Relaxed structures from a DFT study of interstitial H in amorphous InGaZnO4 (cooled at 3 K/ps)

They can include metastable forms and reference structures, such as a clean host or a free molecule. Learned potentials proposed many of the starting structures, and made any amorphous part.

A periodic cell (Ga24HIn24O96Zn24, charge +1), relaxed in r2SCAN:
169
Lattice="12.7568 0 0 0 12.7568 0 0 0 12.7568" pbc="T T T"
Zn 2.564 10.685 0.066
O 9.607 1.131 0.226
O 12.387 8.266 0.151
O 4.778 10.372 0.345
O 4.892 3.944 0.38
O 2.517 8.626 0.374
Ga 8.573 9.018 0.425
O 9.855 10.48 0.416
O 5.202 7.363 0.508
O 1.665 5.398 0.622
O 5.152 0.75 0.749
O 9.523 7.43 0.661
Zn 12.559 4.711 0.926
Ga 4.236 8.752 1.081
Zn 5.27 5.636 1.239
In 11.885 10.162 1.157
O 11.785 2.978 1.31
Ga 8.4 4.356 1.317
In 6.224 11.666 1.295
Zn 5.757 2.532 1.417
O 2.539 2.365 1.468
In 1.161 7.403 1.474
Zn 12.513 1.015 1.611
O 2.413 11.802 1.719
O 7.133 5.566 1.799
O 7.623 2.756 1.938
O 7.688 9.672 1.932
Zn 8.936 1.252 2.007
Zn 2.574 4.284 2.013
O 12.204 6.176 2.191
O 11.48 12.068 2.192
O 7.871 12.446 2.416
In 3.587 0.749 2.473
O 9.745 4.781 2.499
O 0.567 9.266 2.568
In 9.331 10.952 2.644
In 10.249 6.893 2.664
O 10.645 9.221 2.774
O 4.165 5.255 2.892
O 3.818 9 2.913
O 5.046 12.029 3.067
O 4.955 2.302 3.188
In 11.117 3.303 3.298
O 2.057 6.835 3.282
In 2.012 10.568 3.313
O 12.576 1.417 3.534
O 1.321 3.89 3.525
Ga 7.106 6.065 3.58
Ga 3.895 7.15 3.658
O 5.808 7.366 3.73
Zn 7.296 8.777 3.734
O 9.597 1.96 3.765
O 8.54 7.213 3.837
Zn 7.734 2.815 3.96
Ga 4.786 3.892 4.012
Ga 12.055 9.266 4.012
Zn 4.808 10.307 4.069
Zn 6.694 12.444 4.072
Ga 11.739 12.48 4.096
In 0.518 5.721 4.239
O 2.581 0.928 4.425
Ga 1.292 2.287 4.428
O 6.602 4.402 4.407
O 11.997 7.395 4.546
O 6.674 10.472 4.513
O 0.15 11.008 4.494
O 9.94 11.764 4.48
O 11.63 4.51 4.865
O 7.351 1.212 5.029
O 3.119 10.644 5.091
O 3.624 3.898 5.443
O 3.65 7.139 5.502
In 9.376 0.83 5.689
O 11.153 9.474 5.684
O 11.45 0.54 5.828
O 0.879 2.525 6.236
Zn 10.328 4.753 6.2
Ga 3.12 5.523 6.204
Ga 11.193 7.721 6.151
In 3.032 12.52 6.185
O 8.762 3.495 6.304
O 8.291 9.175 6.28
Zn 9.644 10.617 6.254
Zn 6.976 4.417 6.433
O 1.283 5.666 6.446
O 6.99 6.312 6.489
O 5.223 12.259 6.489
Zn 6.285 1.16 6.6
O 9.867 6.603 6.588
O 1.059 8.869 6.71
O 5.186 9.056 6.747
In 6.659 10.478 6.672
Zn 5.322 7.174 6.769
In 3.126 9.158 6.766
In 12.716 10.639 6.754
O 8.27 12.015 6.788
Ga 12.742 1.088 6.995
Ga 8.27 7.49 6.952
O 1.086 12.353 6.984
Zn 3.873 2.819 7.073
O 5.875 2.999 7.198
Zn 0.699 4 7.52
O 4.41 5.571 7.535
O 10.913 11.008 7.789
O 3.45 1.097 7.931
O 9.803 1.335 7.991
O 11.773 7.778 8.008
Ga 9.307 3.126 8.054
O 10.814 4.168 8.1
O 3.218 10.971 8.075
In 1.061 7.044 8.189
H 12.064 8.676 8.268
O 2.584 3.671 8.373
O 2.98 7.757 8.356
O 6.547 0.924 8.643
In 4.877 12.262 8.642
O 12.632 1.67 8.728
O 8.368 7.81 8.778
In 8.297 12.456 8.83
O 6.689 10.844 8.927
Ga 6.399 2.722 9.056
Ga 3.81 4.913 9.103
O 0.328 5.157 9.113
Zn 10.176 7.523 9.2
O 8.02 3.596 9.28
O 0.258 10.254 9.254
Ga 1.967 11.071 9.396
In 2.074 1.907 9.535
Ga 10.941 1.305 9.608
Ga 11.079 10.656 9.578
Zn 7.993 9.399 9.704
O 5.03 3.722 9.768
Ga 11.45 4.579 9.877
O 9.243 10.89 10.019
O 1.61 12.676 10.193
O 10.092 5.921 10.296
O 9.072 0.865 10.404
O 1.201 7.357 10.42
In 3.303 7.992 10.412
O 5.236 8.567 10.508
O 11.074 8.837 10.473
O 10.974 2.9 10.582
O 3.429 5.811 10.634
O 11.409 12.387 10.562
Zn 8.436 4.981 10.705
O 4.787 12.159 10.692
O 2.496 9.998 10.846
O 1.352 3.234 11.135
In 0.446 9.13 11.136
In 1.421 5.318 11.204
In 5.86 10.415 11.198
O 3.421 1.744 11.294
O 6.375 2.238 11.29
O 6.712 5.5 11.317
Ga 0.285 12.489 11.444
Ga 5.591 4.052 11.491
Zn 6.285 7.337 11.614
O 7.604 8.869 11.634
Ga 5.008 0.939 11.679
Zn 8.265 2.093 11.691
O 12.078 5.271 11.8
In 9.283 12.066 11.88
In 10.947 7.042 11.972
O 7.213 11.732 12.195
O 8.937 3.88 12.364
O 0.388 10.893 12.377
Ga 2.068 2.193 12.485
Zn 10.717 2.794 12.48
O 0.584 1.018 12.668

A periodic cell (Ga24HIn24O96Zn24, charge +1), relaxed in HSE06:
169
Lattice="12.7568 0 0 0 12.7568 0 0 0 12.7568" pbc="T T T"
O 12.398 8.27 0.15
Zn 2.545 10.677 0.096
O 9.596 1.118 0.217
O 4.91 3.951 0.36
O 2.512 8.642 0.414
Ga 8.584 9.029 0.417
O 4.792 10.374 0.364
O 9.866 10.485 0.406
O 5.189 7.367 0.513
O 1.646 5.41 0.628
O 9.538 7.441 0.627
O 5.146 0.755 0.738
Zn 12.535 4.733 0.927
Ga 4.236 8.758 1.093
Zn 5.264 5.638 1.236
In 11.89 10.155 1.155
O 11.773 2.986 1.316
Ga 8.389 4.337 1.304
In 6.214 11.697 1.288
Zn 5.738 2.537 1.417
O 2.552 2.364 1.462
In 1.158 7.409 1.485
Zn 12.504 1.02 1.611
O 7.133 5.552 1.783
O 2.425 11.803 1.755
O 7.613 2.749 1.941
O 7.731 9.655 1.944
Zn 8.917 1.245 2.001
Zn 2.557 4.288 2.019
O 12.187 6.198 2.202
O 11.479 12.054 2.189
O 7.878 12.421 2.407
In 3.585 0.757 2.492
O 9.745 4.778 2.459
In 10.222 6.886 2.615
O 0.57 9.274 2.57
In 9.348 10.944 2.63
O 10.656 9.209 2.76
O 4.164 5.255 2.889
O 3.823 8.994 2.924
O 5.057 12.047 3.061
O 4.944 2.315 3.189
In 11.092 3.308 3.292
O 2.057 6.819 3.276
In 2 10.57 3.328
O 12.57 1.409 3.536
O 1.317 3.891 3.538
Ga 7.104 6.057 3.556
Ga 3.894 7.149 3.661
O 5.811 7.352 3.719
Zn 7.289 8.765 3.725
O 9.595 1.958 3.76
O 8.545 7.189 3.814
Zn 7.725 2.804 3.964
Ga 4.784 3.902 4.014
Ga 12.054 9.252 4.004
Zn 4.793 10.331 4.064
Zn 6.719 12.417 4.07
Ga 11.735 12.473 4.089
In 0.509 5.718 4.231
O 2.583 0.944 4.438
Ga 1.276 2.285 4.429
O 6.603 4.406 4.403
O 6.656 10.458 4.524
O 0.142 11.002 4.486
O 9.937 11.758 4.463
O 12.062 7.411 4.584
O 11.611 4.522 4.838
O 7.364 1.194 5.034
O 3.108 10.66 5.094
O 3.635 3.915 5.449
O 3.656 7.138 5.5
In 9.378 0.8 5.675
O 11.15 9.472 5.67
O 11.44 0.528 5.825
O 0.85 2.528 6.229
Zn 10.328 4.765 6.201
Ga 3.117 5.533 6.204
Ga 11.211 7.728 6.152
In 3.027 12.529 6.192
O 8.761 3.516 6.31
O 8.275 9.173 6.284
Zn 9.643 10.598 6.263
Zn 6.98 4.428 6.43
O 1.286 5.672 6.458
O 6.981 6.322 6.538
O 5.217 12.253 6.5
Zn 6.291 1.149 6.601
O 9.877 6.623 6.585
O 1.071 8.906 6.739
In 6.653 10.47 6.676
In 12.716 10.646 6.728
Zn 5.306 7.179 6.794
O 5.172 9.065 6.779
In 3.125 9.184 6.783
O 8.28 12.008 6.794
Ga 12.733 1.086 6.989
Ga 8.275 7.492 6.963
O 1.078 12.356 6.957
Zn 3.874 2.825 7.077
O 5.877 2.995 7.192
Zn 0.714 4.004 7.523
O 4.379 5.575 7.553
O 10.936 10.969 7.787
O 3.45 1.091 7.926
O 9.806 1.336 7.993
Ga 9.311 3.122 8.045
O 11.797 7.787 8.001
O 10.813 4.166 8.1
O 3.211 10.984 8.093
In 1.066 7.041 8.198
H 12.08 8.684 8.255
O 2.582 3.65 8.387
O 2.968 7.77 8.35
O 6.548 0.923 8.64
In 4.88 12.26 8.639
O 12.634 1.655 8.725
O 8.398 7.831 8.777
In 8.291 12.451 8.828
O 6.698 10.849 8.92
Ga 6.399 2.722 9.04
Ga 3.801 4.895 9.114
O 0.327 5.164 9.119
Zn 10.198 7.513 9.192
O 8.022 3.582 9.273
O 0.258 10.264 9.298
Ga 1.968 11.066 9.418
In 2.071 1.896 9.541
Ga 10.944 1.303 9.603
Ga 11.092 10.658 9.581
Zn 7.996 9.407 9.712
O 5.04 3.723 9.767
Ga 11.452 4.575 9.872
O 9.259 10.895 10.014
O 1.607 12.675 10.198
O 10.105 5.918 10.296
O 9.071 0.846 10.395
O 1.207 7.364 10.423
In 3.304 7.991 10.388
O 5.221 8.58 10.528
O 11.086 8.823 10.479
O 10.98 2.897 10.579
O 3.405 5.818 10.619
O 11.414 12.394 10.56
Zn 8.442 4.979 10.693
O 4.815 12.162 10.683
O 2.499 9.985 10.856
O 1.373 3.241 11.138
In 0.457 9.13 11.143
In 1.416 5.322 11.214
In 5.85 10.415 11.219
O 3.408 1.724 11.289
O 6.37 2.233 11.285
O 6.718 5.51 11.296
Ga 0.283 12.486 11.446
Ga 5.62 4.051 11.481
Zn 6.278 7.344 11.626
O 7.596 8.882 11.64
Ga 5.002 0.943 11.671
Zn 8.262 2.082 11.666
O 12.079 5.287 11.8
In 9.275 12.061 11.873
In 10.966 7.059 11.951
O 7.218 11.712 12.206
O 8.92 3.863 12.354
O 0.391 10.894 12.385
Ga 2.068 2.187 12.484
Zn 10.704 2.784 12.481
O 0.585 1.014 12.669

A periodic cell (Ga24HIn24O96Zn24, charge -1), relaxed in r2SCAN:
169
Lattice="12.7568 0 0 0 12.7568 0 0 0 12.7568" pbc="T T T"
Zn 2.514 10.62 0.026
O 12.357 8.253 0.129
O 9.609 1.088 0.203
O 2.58 8.568 0.334
O 4.847 10.333 0.254
O 4.87 3.915 0.378
O 9.837 10.446 0.424
O 5.277 7.357 0.528
Ga 8.585 8.939 0.509
O 1.69 5.387 0.595
O 5.178 0.727 0.73
O 9.521 7.354 0.761
Zn 12.618 4.645 0.958
Ga 4.29 8.758 1.042
In 11.89 10.138 1.134
Zn 5.274 5.616 1.201
In 6.241 11.608 1.227
O 11.765 2.937 1.299
Ga 8.415 4.321 1.331
Zn 5.767 2.508 1.41
In 1.156 7.401 1.417
O 2.583 2.358 1.453
Zn 12.501 0.986 1.584
O 2.458 11.76 1.704
O 7.129 5.518 1.779
Zn 8.938 1.231 1.988
O 7.624 2.728 1.954
Zn 2.606 4.285 1.979
O 7.676 9.668 1.952
O 12.226 6.137 2.169
O 11.46 12.069 2.181
In 3.612 0.712 2.443
O 7.871 12.422 2.379
O 9.742 4.747 2.537
O 0.561 9.243 2.559
In 9.346 10.957 2.643
In 10.293 6.862 2.743
O 10.645 9.244 2.779
O 4.176 5.255 2.866
O 3.841 8.998 2.879
O 5.083 12 3.022
O 4.958 2.294 3.18
O 2.057 6.84 3.242
In 11.135 3.258 3.3
In 2.003 10.545 3.298
O 12.614 1.407 3.493
O 1.32 3.9 3.467
Ga 7.101 6.066 3.54
Ga 3.892 7.156 3.626
O 9.603 1.927 3.743
O 5.803 7.358 3.717
Zn 7.282 8.777 3.746
O 8.514 7.225 3.786
Zn 7.77 2.825 3.981
Ga 4.792 3.892 3.99
Ga 12.043 9.28 4.03
Zn 6.707 12.425 4.045
Zn 4.821 10.304 4.055
Ga 11.743 12.482 4.093
In 0.522 5.734 4.219
O 2.608 0.93 4.378
Ga 1.327 2.295 4.369
O 6.602 4.41 4.386
O 11.91 7.379 4.471
O 6.684 10.462 4.541
O 0.136 11.006 4.468
O 9.945 11.757 4.495
O 11.653 4.488 4.845
O 7.355 1.198 5.007
O 3.134 10.651 5.049
O 3.618 3.923 5.41
O 3.648 7.136 5.471
O 11.445 0.672 5.744
In 9.368 0.802 5.697
O 11.149 9.459 5.719
Zn 10.305 4.769 6.131
Ga 11.178 7.67 6.146
In 3.018 12.515 6.146
O 0.951 2.535 6.178
O 8.721 3.512 6.234
Ga 3.092 5.538 6.189
Zn 9.653 10.611 6.298
Zn 6.95 4.456 6.407
O 1.265 5.661 6.41
O 9.737 6.59 6.354
O 8.284 9.192 6.397
O 5.188 12.292 6.433
O 6.949 6.335 6.534
O 1.092 8.836 6.499
Zn 6.251 1.175 6.554
O 5.161 9.065 6.709
In 3.115 9.163 6.739
In 6.642 10.481 6.712
Zn 5.291 7.19 6.768
In 12.732 10.543 6.818
O 8.258 12.019 6.796
Ga 0.018 1.101 6.912
O 1.06 12.341 6.883
Zn 3.817 2.827 7.029
Ga 8.256 7.488 7.029
O 5.826 3.028 7.132
Zn 0.69 4.009 7.495
O 4.356 5.61 7.54
O 10.956 11.268 7.726
O 11.764 7.518 7.849
O 3.415 1.114 7.905
O 9.78 1.378 7.955
Ga 9.265 3.156 7.985
O 10.792 4.17 8.032
O 3.205 10.991 8.034
In 0.966 7.154 8.155
O 2.573 3.682 8.353
O 2.895 7.822 8.378
O 6.507 0.971 8.594
O 12.663 1.772 8.618
In 4.836 12.303 8.62
O 8.487 7.618 8.841
In 8.203 12.411 8.847
O 6.549 10.956 8.873
Ga 6.345 2.756 8.98
Zn 10.339 7.048 8.992
Ga 3.763 4.939 9.103
O 0.323 5.106 9.139
O 0.306 10.263 9.064
O 7.965 3.606 9.201
Ga 1.981 11.056 9.384
Ga 10.961 1.376 9.49
In 2.058 1.918 9.511
Ga 11.189 10.973 9.501
O 4.997 3.738 9.749
Ga 11.459 4.487 9.838
O 9.292 10.884 9.954
Zn 8.874 8.985 10.123
O 1.6 12.68 10.15
O 10.059 5.652 10.318
O 9.017 0.823 10.372
O 1.103 7.393 10.425
In 3.203 8.03 10.465
O 10.789 8.277 10.523
O 5.182 8.526 10.517
O 11.482 12.636 10.499
O 10.969 2.86 10.565
O 3.368 5.837 10.626
Zn 8.368 4.907 10.69
O 4.782 12.12 10.681
O 2.395 9.989 10.836
In 0.135 9.131 10.997
In 5.996 10.366 11.01
H 11.416 10.377 10.993
O 1.375 3.228 11.123
In 1.364 5.33 11.171
O 3.437 1.732 11.27
O 6.355 2.22 11.285
O 6.675 5.458 11.328
Ga 5.564 3.998 11.483
Ga 0.321 12.497 11.457
Zn 6.261 7.314 11.574
Ga 5.007 0.889 11.659
Zn 8.243 2.031 11.678
O 7.668 8.792 11.678
In 9.308 12.028 11.844
O 12.077 5.164 11.861
In 10.887 6.86 12.033
O 7.242 11.699 12.124
O 8.912 3.816 12.377
O 0.451 10.918 12.417
Ga 2.103 2.199 12.472
Zn 10.704 2.775 12.46
O 0.632 1.023 12.678

A periodic cell (Ga24HIn24O96Zn24, charge -1), relaxed in HSE06:
169
Lattice="12.7568 0 0 0 12.7568 0 0 0 12.7568" pbc="T T T"
O 12.374 8.261 0.125
Zn 2.482 10.609 0.053
O 9.6 1.075 0.195
O 4.869 10.331 0.272
O 4.889 3.921 0.359
O 2.572 8.59 0.377
O 9.846 10.45 0.417
O 5.255 7.356 0.528
Ga 8.6 8.942 0.512
O 1.679 5.399 0.596
O 5.171 0.729 0.721
O 9.547 7.363 0.748
Zn 12.603 4.66 0.957
Ga 4.29 8.765 1.051
In 11.891 10.131 1.132
Zn 5.27 5.616 1.203
In 6.233 11.632 1.22
O 11.755 2.943 1.304
Ga 8.41 4.307 1.322
O 2.592 2.355 1.445
Zn 5.752 2.511 1.407
In 1.158 7.406 1.429
Zn 12.492 0.99 1.586
O 2.465 11.761 1.738
O 7.131 5.508 1.764
Zn 8.923 1.226 1.982
O 7.617 2.725 1.956
Zn 2.592 4.287 1.981
O 7.714 9.656 1.967
O 12.22 6.151 2.174
O 11.457 12.061 2.181
O 7.877 12.402 2.369
In 3.611 0.719 2.457
O 9.744 4.743 2.508
O 0.561 9.25 2.563
In 9.361 10.955 2.63
In 10.288 6.853 2.725
O 10.653 9.247 2.77
O 4.173 5.255 2.865
O 3.85 8.992 2.888
O 5.094 12.019 3.014
O 4.948 2.307 3.177
O 2.056 6.831 3.245
In 11.116 3.259 3.293
In 1.986 10.55 3.313
O 12.608 1.404 3.496
O 1.32 3.901 3.476
Ga 7.103 6.059 3.517
Ga 3.893 7.158 3.631
O 9.604 1.924 3.74
O 5.809 7.345 3.705
Zn 7.277 8.765 3.738
O 8.52 7.204 3.771
Zn 7.765 2.813 3.984
Ga 4.792 3.902 3.99
Ga 12.039 9.277 4.026
Zn 4.807 10.329 4.042
Zn 6.73 12.401 4.042
Ga 11.738 12.476 4.088
In 0.513 5.733 4.209
O 2.61 0.944 4.387
Ga 1.314 2.294 4.368
O 6.604 4.414 4.381
O 11.922 7.384 4.473
O 0.128 11.004 4.46
O 9.94 11.75 4.484
O 6.665 10.451 4.552
O 11.637 4.498 4.818
O 7.37 1.182 5.014
O 3.125 10.666 5.048
O 3.632 3.937 5.416
O 3.659 7.137 5.47
O 11.437 0.658 5.742
In 9.371 0.775 5.691
O 11.158 9.457 5.718
Zn 10.306 4.776 6.132
Ga 11.185 7.671 6.139
In 3.015 12.524 6.15
O 0.927 2.536 6.17
O 8.72 3.529 6.24
Ga 3.093 5.548 6.182
O 9.74 6.603 6.348
Zn 9.652 10.596 6.306
Zn 6.953 4.468 6.402
O 1.271 5.666 6.409
O 8.27 9.192 6.395
O 5.179 12.289 6.442
O 1.104 8.861 6.514
Zn 6.261 1.162 6.558
O 6.938 6.343 6.589
O 5.15 9.073 6.749
In 3.115 9.189 6.749
In 6.636 10.474 6.716
Zn 5.275 7.194 6.808
In 12.732 10.546 6.823
O 8.261 12.015 6.806
Ga 0.014 1.097 6.903
O 1.055 12.34 6.857
Zn 3.824 2.832 7.034
Ga 8.262 7.491 7.032
O 5.831 3.023 7.128
Zn 0.709 4.014 7.495
O 4.325 5.612 7.556
O 10.961 11.243 7.73
O 11.782 7.494 7.832
O 3.413 1.108 7.901
O 9.789 1.381 7.954
Ga 9.266 3.151 7.978
O 10.788 4.166 8.03
O 3.197 11.001 8.05
In 0.973 7.156 8.152
O 2.573 3.661 8.365
O 2.887 7.836 8.367
O 6.505 0.969 8.594
O 12.67 1.754 8.612
In 4.836 12.301 8.616
O 8.52 7.641 8.832
O 6.546 10.961 8.872
In 8.192 12.399 8.85
Ga 6.346 2.755 8.967
Zn 10.358 7.058 8.994
Ga 3.755 4.92 9.112
O 0.323 5.104 9.144
O 0.305 10.272 9.074
O 7.969 3.59 9.198
Ga 1.978 11.054 9.4
Ga 10.97 1.375 9.48
In 2.055 1.908 9.515
Ga 11.192 10.974 9.508
O 5.008 3.74 9.75
Ga 11.459 4.483 9.828
O 9.297 10.887 9.957
Zn 8.883 8.985 10.14
O 1.595 12.678 10.157
O 10.076 5.656 10.318
O 9.011 0.802 10.364
O 1.105 7.4 10.416
In 3.203 8.032 10.432
O 10.805 8.282 10.525
O 5.169 8.541 10.537
O 11.485 12.637 10.489
O 10.976 2.856 10.558
O 3.343 5.846 10.607
Zn 8.381 4.903 10.678
O 4.799 12.127 10.673
O 2.383 9.973 10.842
In 0.147 9.134 10.997
In 5.985 10.371 11.021
H 11.425 10.382 11.011
O 1.394 3.235 11.123
In 1.358 5.334 11.172
O 3.422 1.713 11.264
O 6.35 2.216 11.286
O 6.685 5.467 11.309
Ga 5.595 4.001 11.476
Ga 0.313 12.499 11.457
Zn 6.258 7.322 11.588
Ga 4.998 0.894 11.653
Zn 8.24 2.019 11.658
O 7.674 8.792 11.69
In 9.295 12.021 11.84
O 12.081 5.179 11.864
In 10.908 6.873 12.025
O 7.242 11.682 12.13
O 8.901 3.8 12.37
O 0.446 10.928 12.426
Ga 2.101 2.193 12.469
Zn 10.695 2.763 12.457
O 0.625 1.025 12.676

A periodic cell (Ga24HIn24O96Zn24, charge -1), relaxed in r2SCAN:
169
Lattice="12.7568 0 0 0 12.7568 0 0 0 12.7568" pbc="T T T"
Zn 2.55 10.673 0.035
O 12.306 8.232 0.1
O 9.622 1.158 0.196
O 4.801 10.366 0.279
O 4.935 3.939 0.362
O 2.518 8.617 0.353
O 5.17 7.345 0.516
O 9.793 10.448 0.452
O 1.679 5.403 0.612
O 5.156 0.778 0.731
Ga 8.534 8.926 0.662
Zn 12.589 4.696 0.987
O 9.521 7.398 0.973
Ga 4.243 8.776 1.052
Zn 5.249 5.624 1.232
In 11.831 10.114 1.153
In 6.221 11.659 1.238
O 11.778 2.956 1.293
Ga 8.429 4.379 1.325
O 2.557 2.38 1.445
Zn 5.792 2.534 1.428
In 1.137 7.41 1.44
Zn 12.461 0.994 1.575
O 2.415 11.786 1.69
O 7.13 5.577 1.758
Zn 8.934 1.28 1.98
O 7.642 2.792 1.97
Zn 2.593 4.298 1.998
O 7.663 9.691 2.101
O 12.246 6.157 2.231
O 11.442 12.084 2.19
In 3.587 0.753 2.436
O 7.855 12.478 2.382
O 9.746 4.749 2.559
O 0.542 9.254 2.555
In 9.316 10.993 2.672
O 10.636 9.288 2.833
O 4.177 5.264 2.892
In 10.308 6.85 2.862
O 3.819 9.022 2.884
O 5.05 12.048 3.007
O 4.952 2.316 3.182
In 11.14 3.255 3.299
O 2.079 6.863 3.258
In 1.986 10.565 3.297
O 12.606 1.42 3.497
O 1.354 3.902 3.513
Ga 7.088 6.11 3.518
Ga 3.911 7.183 3.66
O 9.613 1.923 3.754
O 5.812 7.405 3.757
O 8.521 7.186 3.898
Zn 7.828 2.881 4.028
Ga 4.809 3.905 4.011
Zn 7.378 8.815 4.025
Zn 4.813 10.332 4.012
Zn 6.668 12.492 4.043
Ga 12.043 9.304 4.055
Ga 11.742 12.488 4.098
In 0.546 5.746 4.224
O 2.593 0.938 4.384
Ga 1.309 2.293 4.399
O 6.609 4.456 4.405
O 11.937 7.395 4.503
O 0.138 11.017 4.476
O 9.94 11.752 4.518
O 6.623 10.562 4.571
O 11.661 4.513 4.821
O 7.365 1.229 5.028
O 3.136 10.674 5.043
O 3.643 3.924 5.44
O 3.669 7.157 5.505
In 9.36 0.761 5.708
O 11.157 9.453 5.748
O 11.441 0.654 5.758
Zn 10.304 4.782 6.101
O 8.195 9.143 6.139
O 0.921 2.513 6.217
O 8.714 3.542 6.211
Ga 3.121 5.548 6.19
Ga 11.223 7.666 6.185
In 3.009 12.533 6.156
Zn 9.619 10.563 6.272
Zn 6.96 4.503 6.429
O 1.29 5.676 6.407
O 9.777 6.598 6.401
O 1.11 8.872 6.538
O 5.175 12.341 6.455
Zn 6.258 1.209 6.572
In 3.132 9.203 6.736
In 6.614 10.515 6.722
O 6.955 6.349 6.778
O 5.173 9.073 6.767
O 8.246 11.968 6.815
Zn 5.28 7.206 6.919
In 12.714 10.55 6.877
O 1.054 12.334 6.894
Ga 12.741 1.079 6.957
Ga 8.302 7.53 7.015
Zn 3.846 2.835 7.067
O 5.85 3.057 7.158
Zn 0.706 4.03 7.448
O 4.328 5.608 7.585
O 10.886 11.185 7.743
O 3.395 1.125 7.923
O 9.737 1.314 7.937
Ga 9.299 3.11 7.935
O 10.913 4 7.877
O 11.842 7.538 7.872
O 3.214 11.017 8.052
In 1.032 7.151 8.152
O 2.572 3.662 8.378
O 2.943 7.854 8.38
O 6.534 0.998 8.611
In 4.835 12.352 8.635
O 12.609 1.611 8.702
O 8.662 7.981 8.751
O 6.523 10.982 8.895
In 8.201 12.402 8.865
Ga 6.411 2.791 8.998
Ga 3.753 4.907 9.144
O 0.357 5.09 9.118
Zn 10.452 7.391 9.126
O 8.052 3.627 9.191
O 0.312 10.351 9.155
Ga 2.002 11.098 9.405
In 2.022 1.921 9.529
Ga 11.074 10.716 9.489
Ga 10.894 1.257 9.553
Ga 11.458 4.445 9.649
O 5.066 3.784 9.762
O 10.181 5.712 10.056
O 9.213 10.899 10.057
O 1.634 12.696 10.225
Zn 8.732 9.019 10.341
O 11.074 9.016 10.323
O 9.061 0.851 10.369
O 1.15 7.368 10.414
O 10.972 2.859 10.51
In 3.259 7.997 10.457
O 5.211 8.545 10.521
O 11.405 12.393 10.546
Zn 8.487 5.026 10.629
O 3.347 5.812 10.655
O 4.753 12.183 10.699
O 2.447 10.002 10.854
In 5.944 10.425 11.05
O 1.301 3.227 11.145
In 0.338 9.139 11.063
In 1.304 5.328 11.193
O 3.437 1.809 11.269
O 6.408 2.26 11.281
O 6.767 5.524 11.287
H 9.276 7.527 11.278
Ga 0.275 12.476 11.438
Ga 5.661 4.061 11.485
Zn 6.265 7.345 11.639
Ga 5.014 0.965 11.66
Zn 8.301 2.103 11.667
O 11.997 5.251 11.938
O 7.502 8.934 11.881
In 9.282 12.066 11.896
In 10.776 6.926 12.079
O 7.196 11.809 12.135
Zn 10.755 2.901 12.42
O 8.955 3.917 12.354
O 0.325 10.873 12.363
Ga 2.069 2.195 12.469
O 0.607 0.99 12.671
